Relaxed surfaces of Al3CrO6 (P21/m)

Miller indices refer to the conventional cell with roughly a = 11.9 Å, b = 2.9 Å, c = 5.7 Å, beta = 103.7°. A slab's termination, or an adsorbate's site, needn't be the most stable one. Unless it was free, the lattice is the bulk crystal's, which may come from another functional.

A (100) slab (12 Al, 4 Cr and 24 O atoms), relaxed in r2SCAN+U:
40
Lattice="5.8946 0 0 2.9472 5.6744 0 0 0 24.165" pbc="T T F"
O 0.743 0.479 7.211
O 3.69 0.479 7.211
O 3.69 3.706 7.188
O 6.637 3.706 7.188
Al 5.164 4.925 7.443
Al 8.111 4.925 7.443
Al 3.69 2.098 7.989
Al 6.637 2.098 7.989
O 2.216 2.115 8.97
O 5.164 2.115 8.97
O 5.164 4.908 9.267
O 8.111 4.908 9.267
Al 3.69 4.967 10.214
Al 6.638 4.967 10.214
O 0.742 0.822 11.04
O 3.689 0.822 11.04
Cr 2.216 2.087 10.968
Cr 5.163 2.087 10.968
O 3.69 3.466 11.168
O 6.637 3.466 11.168
O 2.205 2.208 12.997
O 5.152 2.208 12.997
O 5.153 4.852 13.125
O 8.1 4.852 13.125
Cr 3.678 3.588 13.197
Cr 6.626 3.588 13.197
Al 2.204 0.707 13.951
Al 5.152 0.707 13.951
O 0.731 0.767 14.898
O 3.678 0.767 14.898
O 3.678 3.56 15.195
O 6.626 3.56 15.195
Al 2.205 3.577 16.176
Al 5.152 3.577 16.176
Al 0.731 0.749 16.722
Al 3.678 0.749 16.722
O 2.205 1.968 16.977
O 5.152 1.968 16.977
O 5.152 5.195 16.954
O 8.099 5.195 16.954

A (20-1) slab (36 Al, 12 Cr and 72 O atoms), relaxed in r2SCAN+U:
120
Lattice="5.8946 0 0 0.0151 14.4344 0 0 0 26.979" pbc="T T F"
O 0.743 6.693 7.24
O 3.69 6.693 7.24
O 2.235 14.063 7.338
O 5.182 14.063 7.338
Al 2.216 5.981 7.767
Al 5.164 5.981 7.767
Al 0.761 13.323 7.835
Al 3.708 13.323 7.835
O 2.214 9.125 7.886
O 5.162 9.125 7.886
O 0.745 1.927 7.968
O 3.692 1.927 7.968
O 0.764 11.615 8.042
O 3.712 11.615 8.042
O 2.217 4.298 8.133
O 5.165 4.298 8.133
Al 2.219 1.086 8.601
Al 5.166 1.086 8.601
Cr 0.745 8.192 8.644
Cr 3.693 8.192 8.644
Al 0.744 3.449 8.921
Al 3.691 3.449 8.921
Cr 2.241 10.711 8.95
Cr 5.188 10.711 8.95
O 2.216 6.955 9.432
O 5.163 6.955 9.432
O 0.76 14.339 9.474
O 3.708 14.339 9.474
O 2.218 2.454 9.975
O 5.166 2.454 9.975
O 0.76 9.706 9.996
O 3.707 9.706 9.996
O 0.743 4.814 10.248
O 3.69 4.814 10.248
O 2.235 12.228 10.273
O 5.182 12.228 10.273
Al 2.216 5.649 10.646
Al 5.164 5.649 10.646
Al 0.761 13.04 10.711
Al 3.708 13.04 10.711
Al 2.218 2.347 11.731
Al 5.166 2.347 11.731
Al 0.759 9.701 11.765
Al 3.706 9.701 11.765
O 0.745 3.117 12.318
O 3.692 3.117 12.318
O 2.232 10.495 12.332
O 5.18 10.495 12.332
O 2.218 5.655 12.438
O 5.165 5.655 12.438
O 0.759 8.061 12.402
O 3.706 8.061 12.402
O 2.218 0.734 12.456
O 5.166 0.734 12.456
O 0.76 12.887 12.508
O 3.707 12.887 12.508
Al 0.745 0.103 13.48
Al 3.692 0.103 13.48
Cr 0.744 4.697 13.486
Cr 3.692 4.697 13.486
Cr 2.233 7.363 13.493
Cr 5.18 7.363 13.493
Al 2.233 11.957 13.499
Al 5.18 11.957 13.499
O 0.759 6.406 14.541
O 3.706 6.406 14.541
O 0.759 11.327 14.523
O 3.706 11.327 14.523
O 2.233 13.608 14.471
O 5.18 13.608 14.471
O 0.745 1.565 14.647
O 3.692 1.565 14.647
O 2.219 4 14.577
O 5.166 4 14.577
O 2.233 8.944 14.661
O 5.18 8.944 14.661
Al 2.219 2.359 15.214
Al 5.166 2.359 15.214
Al 0.759 9.714 15.248
Al 3.706 9.714 15.248
Al 0.761 6.412 16.333
Al 3.708 6.412 16.333
Al 2.231 13.455 16.268
Al 5.179 13.455 16.268
O 2.234 7.247 16.731
O 5.182 7.247 16.731
O 0.758 14.267 16.706
O 3.705 14.267 16.706
O 2.218 2.355 16.983
O 5.165 2.355 16.983
O 0.759 9.607 17.004
O 3.706 9.607 17.004
O 0.761 5.106 17.547
O 3.709 5.106 17.547
O 2.232 12.156 17.505
O 5.179 12.156 17.505
Cr 0.737 1.35 18.029
Cr 3.684 1.35 18.029
Al 2.233 8.612 18.058
Al 5.181 8.612 18.058
Cr 2.232 3.869 18.335
Cr 5.179 3.869 18.335
Al 0.759 10.975 18.378
Al 3.706 10.975 18.378
O 0.76 7.763 18.846
O 3.707 7.763 18.846
O 2.213 0.446 18.937
O 5.16 0.446 18.937
O 2.232 10.134 19.011
O 5.18 10.134 19.011
O 0.763 2.936 19.093
O 3.71 2.936 19.093
Al 2.231 13.172 19.144
Al 5.179 13.172 19.144
Al 0.761 6.08 19.212
Al 3.708 6.08 19.212
O 0.758 12.432 19.641
O 3.705 12.432 19.641
O 2.235 5.368 19.739
O 5.182 5.368 19.739

A (11-1) slab (48 Al, 16 Cr and 96 O atoms), relaxed in r2SCAN+U:
160
Lattice="6.3942 0 0 -1.2746 23.4053 0 0 0 24.1799" pbc="T T F"
O 3.531 10.205 7.278
O -0.303 21.907 7.278
O 5.323 4.442 7.381
O 1.489 16.144 7.381
Cr 0.737 0.407 7.481
O 0.93 2.328 7.523
O 5.392 7.896 7.482
Cr 3.297 12.109 7.481
O 3.49 14.031 7.523
O 1.557 19.599 7.482
Al 5.238 6.165 7.706
Al 1.404 17.868 7.706
Al 5.1 9.647 8.036
Al 1.265 21.35 8.036
O 2.465 0.372 8.142
Al 0.654 4.052 8.139
O 5.025 12.075 8.142
Al 3.214 15.755 8.139
O 0.521 9.695 8.232
O 3.081 21.397 8.232
O 0.555 6.057 8.311
O 3.115 17.759 8.311
O 2.525 4.014 8.371
O 5.085 15.717 8.371
Al 2.539 2.211 8.452
Al 0.655 7.909 8.469
Al 5.099 13.914 8.452
Al 3.215 19.612 8.469
O 4.336 2.198 8.767
O 2.425 7.904 8.77
O 0.502 13.901 8.767
O 4.985 19.607 8.77
Al 4.301 4.038 9.037
Cr 2.426 9.841 8.98
Al 0.466 15.741 9.037
Cr 4.986 21.543 8.98
O 6.33 0.127 9.176
O 4.383 5.915 9.241
O 2.496 11.83 9.176
O 0.548 17.618 9.241
O 4.302 9.841 9.681
O 0.468 21.544 9.681
O -0.189 4.096 9.792
O 2.37 15.799 9.792
Cr 1.91 0.101 10.045
Al 4.996 1.072 9.957
Al 3.065 6.813 10.02
Cr 4.47 11.803 10.045
Al 1.162 12.775 9.957
Al -0.769 18.516 10.02
O 1.946 2.006 10.148
O 4.506 13.709 10.147
Al 0.083 5.908 10.18
O 0.016 7.725 10.157
Al 2.642 17.611 10.18
O 2.575 19.428 10.157
O 3.733 0.054 10.655
O -0.101 11.757 10.655
O 1.79 5.869 10.783
O 4.35 17.572 10.783
O 3.956 3.796 10.889
O 1.977 9.59 10.89
O 0.122 15.499 10.889
O 4.537 21.292 10.89
O 5.808 1.768 11.371
O 3.877 7.52 11.417
O 1.973 13.471 11.371
O 0.042 19.223 11.417
Al 2.553 2.937 11.499
Al 0.628 8.665 11.512
Al 5.113 14.639 11.5
Al 3.188 20.367 11.512
Al 5.654 3.619 11.586
Cr 3.773 9.457 11.628
Al 1.819 15.322 11.587
Cr -0.061 21.16 11.628
O 5.859 5.587 11.881
O 3.893 11.471 11.895
O 2.024 17.29 11.881
O 0.058 23.174 11.895
O 1.175 3.768 12.299
O 5.701 9.587 12.285
O 3.735 15.471 12.299
O 1.867 21.29 12.285
Al 1.38 5.737 12.593
Cr -0.573 11.601 12.552
Al 3.94 17.439 12.593
Cr 1.986 23.304 12.552
Al 0.012 0.691 12.668
Al 4.481 6.419 12.68
Al 2.571 12.394 12.668
Al 0.647 18.122 12.681
O 3.158 1.835 12.763
O 1.226 7.587 12.809
O -0.677 13.538 12.763
O 3.786 19.29 12.809
O 3.078 5.56 13.291
O 1.222 11.469 13.29
O -0.757 17.262 13.291
O 3.782 23.171 13.29
O 5.244 3.486 13.396
O 1.409 15.189 13.397
O 3.301 9.301 13.525
O -0.533 21.004 13.525
O 0.624 1.63 14.023
Al 0.557 3.448 14
O 5.088 7.35 14.032
O 3.184 13.333 14.023
Al 3.117 15.15 14
O 1.254 19.052 14.032
Cr 5.124 9.255 14.135
Cr 1.29 20.958 14.135
Al 3.969 2.543 14.16
Al 2.038 8.284 14.223
Al 0.135 14.245 14.16
Al 4.597 19.986 14.223
O 0.829 5.26 14.388
O 3.389 16.962 14.388
O 5.292 11.217 14.499
O 1.457 22.92 14.499
O 2.652 3.44 14.939
O 5.211 15.143 14.939
O 0.704 9.229 15.003
O 3.263 20.931 15.003
Al 2.733 5.318 15.143
Al 5.293 17.02 15.143
Cr 0.774 11.218 15.2
Cr 3.334 22.92 15.2
O 4.609 1.451 15.41
O 2.698 7.158 15.413
O 0.775 13.154 15.41
O 5.258 18.86 15.413
Al -0.015 1.447 15.711
Al 4.495 7.144 15.728
Al 2.544 13.149 15.711
Al 0.66 18.847 15.728
O 4.509 5.342 15.809
O 0.675 17.044 15.809
O 0.085 3.299 15.869
O 2.678 11.364 15.948
O 2.645 15.002 15.869
O -1.156 23.066 15.948
Al -0.014 5.303 16.041
O 4.569 8.983 16.037
Al 2.545 17.006 16.041
O 0.734 20.686 16.037
Al 4.494 11.411 16.144
Al 0.66 23.114 16.144
Al 1.796 3.191 16.474
Al 4.356 14.893 16.474
O 1.642 1.459 16.698
O -0.29 7.027 16.657
Cr -0.098 8.949 16.699
O 4.202 13.162 16.698
O 2.269 18.73 16.657
Cr 2.462 20.652 16.699
O 1.711 4.914 16.799
O 4.27 16.617 16.799
O -0.332 10.854 16.902
O 2.228 22.556 16.902
